Relaxed structures from a DFT study of atomic C adsorbed on Rh(111) precovered with 6.0 CO per nm²

They can include metastable forms and reference structures, such as a clean host or a free molecule. Learned potentials proposed many of the starting structures, and made any amorphous part.

A slab (C7O6Rh64), relaxed in rev-vdW-DF2 with the first 32 atoms held:
77
Lattice="10.7803 0 0 -5.3901 9.336 0 0 0 22.5" pbc="T T F"
Rh 0 1.556 6
Rh 2.695 1.556 6
Rh 5.39 1.556 6
Rh 8.085 1.556 6
Rh -1.347 3.89 6
Rh 1.347 3.89 6
Rh 4.043 3.89 6
Rh 6.738 3.89 6
Rh -2.695 6.224 6
Rh 0 6.224 6
Rh 2.695 6.224 6
Rh 5.39 6.224 6
Rh -4.043 8.558 6
Rh -1.348 8.558 6
Rh 1.348 8.558 6
Rh 4.043 8.558 6
Rh 1.347 0.778 8.2
Rh 4.043 0.778 8.2
Rh 6.738 0.778 8.2
Rh 9.433 0.778 8.2
Rh 0 3.112 8.2
Rh 2.695 3.112 8.2
Rh 5.39 3.112 8.2
Rh 8.085 3.112 8.2
Rh -1.347 5.446 8.2
Rh 1.347 5.446 8.2
Rh 4.043 5.446 8.2
Rh 6.738 5.446 8.2
Rh -2.695 7.78 8.2
Rh 0 7.78 8.2
Rh 2.695 7.78 8.2
Rh 5.39 7.78 8.2
Rh 10.775 0.006 10.364
Rh 1.346 2.337 10.363
Rh 4.04 2.34 10.364
Rh 6.73 2.334 10.37
Rh 9.421 2.347 10.369
Rh -2.685 4.669 10.382
Rh -0.001 4.68 10.365
Rh 2.688 4.673 10.37
Rh 5.394 4.668 10.361
Rh -1.355 7.017 10.382
Rh 1.346 7.003 10.351
Rh 4.048 7.003 10.38
Rh 6.73 6.992 10.375
Rh -2.704 9.334 10.356
Rh -0.008 9.325 10.379
Rh 2.691 9.332 10.362
Rh -2.717 6.232 12.539
Rh -0.022 1.572 12.594
Rh 2.709 1.571 12.594
Rh 5.378 1.553 12.604
Rh 8.076 1.563 12.59
Rh 1.338 3.851 12.592
Rh 4.02 3.898 12.59
Rh 6.729 3.905 12.59
Rh -0.063 6.198 12.582
Rh 2.747 6.212 12.594
Rh -4.045 8.56 12.585
Rh 1.349 8.611 12.587
Rh 4.047 8.582 12.588
Rh -1.333 3.901 12.691
Rh 5.396 6.197 12.693
Rh -1.398 8.586 12.676
C 1.346 6.995 13.565
C 0.002 0.035 13.959
C 6.713 2.326 13.963
C 2.69 3.103 14.001
C -1.144 3.949 14.53
C 5.416 5.995 14.531
C -1.6 8.717 14.511
O 0.012 0.021 15.146
O 6.72 2.35 15.149
O 2.685 3.112 15.185
O -1.031 3.974 15.674
O 5.425 5.878 15.676
O -1.707 8.788 15.654

A slab (C7O6Rh64), relaxed in rev-vdW-DF2 with the first 32 atoms held:
77
Lattice="10.7803 0 0 -5.3901 9.336 0 0 0 22.5" pbc="T T F"
Rh 0 1.556 6
Rh 2.695 1.556 6
Rh 5.39 1.556 6
Rh 8.085 1.556 6
Rh -1.347 3.89 6
Rh 1.347 3.89 6
Rh 4.043 3.89 6
Rh 6.738 3.89 6
Rh -2.695 6.224 6
Rh 0 6.224 6
Rh 2.695 6.224 6
Rh 5.39 6.224 6
Rh -4.043 8.558 6
Rh -1.348 8.558 6
Rh 1.348 8.558 6
Rh 4.043 8.558 6
Rh 1.347 0.778 8.2
Rh 4.043 0.778 8.2
Rh 6.738 0.778 8.2
Rh 9.433 0.778 8.2
Rh 0 3.112 8.2
Rh 2.695 3.112 8.2
Rh 5.39 3.112 8.2
Rh 8.085 3.112 8.2
Rh -1.347 5.446 8.2
Rh 1.347 5.446 8.2
Rh 4.043 5.446 8.2
Rh 6.738 5.446 8.2
Rh -2.695 7.78 8.2
Rh 0 7.78 8.2
Rh 2.695 7.78 8.2
Rh 5.39 7.78 8.2
Rh -1.348 2.338 10.348
Rh 5.39 0.012 10.37
Rh 8.088 0 10.377
Rh 10.765 0.001 10.381
Rh 1.338 2.338 10.375
Rh 4.046 2.329 10.389
Rh 6.733 2.342 10.37
Rh -0.005 4.672 10.372
Rh 2.694 4.667 10.365
Rh 5.389 4.672 10.353
Rh 8.078 4.669 10.361
Rh -1.357 7.006 10.377
Rh 1.341 7.005 10.37
Rh 4.045 7 10.386
Rh 6.733 7.006 10.377
Rh -2.705 9.333 10.373
Rh 6.694 3.91 12.503
Rh -2.708 6.215 12.528
Rh 2.677 6.242 12.516
Rh 1.329 8.549 12.528
Rh 0.017 1.535 12.582
Rh 8.029 1.539 12.584
Rh 1.378 3.915 12.6
Rh 4.036 3.891 12.601
Rh -1.357 3.978 12.58
Rh -4.046 8.557 12.608
Rh -1.343 8.565 12.592
Rh 2.687 1.566 12.662
Rh 5.425 1.556 12.718
Rh -0.002 6.237 12.697
Rh 5.392 6.205 12.69
Rh 4.027 8.525 12.701
C -1.36 2.373 13.56
C 2.672 3.167 14.039
C -2.698 9.302 14.006
C 5.537 5.906 14.506
C -0.004 6.284 14.541
C 3.838 8.567 14.532
C 5.635 1.563 14.55
O 2.685 3.255 15.219
O -2.688 9.201 15.187
O 5.623 5.732 15.642
O 5.76 1.566 15.695
O -0.002 6.309 15.692
O 3.719 8.597 15.678

A slab (C7O6Rh64), relaxed in rev-vdW-DF2 with the first 32 atoms held:
77
Lattice="10.7803 0 0 -5.3901 9.336 0 0 0 22.5" pbc="T T F"
Rh 0 1.556 6
Rh 2.695 1.556 6
Rh 5.39 1.556 6
Rh 8.085 1.556 6
Rh -1.347 3.89 6
Rh 1.347 3.89 6
Rh 4.043 3.89 6
Rh 6.738 3.89 6
Rh -2.695 6.224 6
Rh 0 6.224 6
Rh 2.695 6.224 6
Rh 5.39 6.224 6
Rh -4.043 8.558 6
Rh -1.348 8.558 6
Rh 1.348 8.558 6
Rh 4.043 8.558 6
Rh 1.347 0.778 8.2
Rh 4.043 0.778 8.2
Rh 6.738 0.778 8.2
Rh 9.433 0.778 8.2
Rh 0 3.112 8.2
Rh 2.695 3.112 8.2
Rh 5.39 3.112 8.2
Rh 8.085 3.112 8.2
Rh -1.347 5.446 8.2
Rh 1.347 5.446 8.2
Rh 4.043 5.446 8.2
Rh 6.738 5.446 8.2
Rh -2.695 7.78 8.2
Rh 0 7.78 8.2
Rh 2.695 7.78 8.2
Rh 5.39 7.78 8.2
Rh 0 0.002 10.364
Rh 2.699 0.005 10.358
Rh 1.34 2.341 10.364
Rh 4.038 2.335 10.374
Rh 6.736 2.336 10.368
Rh 9.428 2.337 10.376
Rh -2.691 4.666 10.368
Rh -0.002 4.669 10.376
Rh 2.694 4.665 10.359
Rh 5.39 4.658 10.351
Rh -4.048 7.011 10.364
Rh -1.351 7.009 10.383
Rh 1.337 7.006 10.354
Rh 4.038 7.013 10.364
Rh -0.005 9.331 10.37
Rh 2.698 9.333 10.376
Rh 4.044 3.941 12.522
Rh -1.361 3.927 12.587
Rh 1.368 3.86 12.582
Rh 6.702 3.876 12.584
Rh 2.761 6.187 12.584
Rh 5.387 6.212 12.585
Rh -4.045 8.538 12.588
Rh -1.38 8.623 12.568
Rh 1.344 8.599 12.591
Rh 4.062 8.594 12.576
Rh -0.008 1.566 12.662
Rh 2.688 1.561 12.684
Rh 5.376 1.569 12.683
Rh 8.085 1.569 12.671
Rh -2.713 6.231 12.682
Rh -0.049 6.202 12.659
C 1.396 7.019 13.583
C 6.689 7.029 14.032
C 4.033 0.758 14.095
C 9.435 0.76 14.078
C 1.341 2.367 14.067
C 6.733 2.381 14.066
C -1.5 5.347 14.095
O 9.435 0.632 15.248
O 1.327 2.495 15.239
O 6.744 2.511 15.238
O 6.582 7.092 15.206
O 4.032 0.627 15.265
O -1.435 5.271 15.268

A slab (C7O6Rh64), relaxed in rev-vdW-DF2 with the first 32 atoms held:
77
Lattice="10.7803 0 0 -5.3901 9.336 0 0 0 22.5" pbc="T T F"
Rh 0 1.556 6
Rh 2.695 1.556 6
Rh 5.39 1.556 6
Rh 8.085 1.556 6
Rh -1.347 3.89 6
Rh 1.347 3.89 6
Rh 4.043 3.89 6
Rh 6.738 3.89 6
Rh -2.695 6.224 6
Rh 0 6.224 6
Rh 2.695 6.224 6
Rh 5.39 6.224 6
Rh -4.043 8.558 6
Rh -1.348 8.558 6
Rh 1.348 8.558 6
Rh 4.043 8.558 6
Rh 1.347 0.778 8.2
Rh 4.043 0.778 8.2
Rh 6.738 0.778 8.2
Rh 9.433 0.778 8.2
Rh 0 3.112 8.2
Rh 2.695 3.112 8.2
Rh 5.39 3.112 8.2
Rh 8.085 3.112 8.2
Rh -1.347 5.446 8.2
Rh 1.347 5.446 8.2
Rh 4.043 5.446 8.2
Rh 6.738 5.446 8.2
Rh -2.695 7.78 8.2
Rh 0 7.78 8.2
Rh 2.695 7.78 8.2
Rh 5.39 7.78 8.2
Rh -5.386 9.333 10.35
Rh 2.703 0.005 10.361
Rh 5.382 -0.001 10.373
Rh -1.354 2.344 10.357
Rh 1.344 2.344 10.359
Rh 6.733 2.34 10.369
Rh 4.038 2.355 10.398
Rh 0.003 4.67 10.375
Rh 2.692 4.666 10.371
Rh 5.389 4.66 10.364
Rh 8.084 4.668 10.372
Rh -1.349 7.008 10.38
Rh 1.338 6.998 10.354
Rh 4.038 7.005 10.365
Rh 6.732 7.003 10.367
Rh 2.695 9.327 10.36
Rh 4.06 8.615 12.512
Rh -0.022 1.549 12.583
Rh 8.105 1.552 12.595
Rh -1.355 3.906 12.585
Rh 1.347 3.859 12.587
Rh 6.722 3.875 12.585
Rh 2.744 6.21 12.593
Rh 5.393 6.231 12.587
Rh -4.071 8.552 12.592
Rh -1.379 8.617 12.576
Rh 1.368 8.609 12.589
Rh 2.683 1.552 12.668
Rh 5.384 1.554 12.671
Rh 4.042 3.948 12.7
Rh -2.707 6.236 12.683
Rh -0.052 6.207 12.652
C 1.378 7.029 13.596
C 1.282 2.327 14.013
C 6.789 2.343 14.01
C 6.699 7.042 14.03
C 4.03 0.738 14.083
C -1.535 5.313 14.093
C 4.05 4.208 14.535
O 1.199 2.388 15.191
O 6.874 2.407 15.188
O 6.587 7.096 15.206
O 4.026 0.645 15.258
O -1.457 5.242 15.264
O 4.056 4.342 15.676
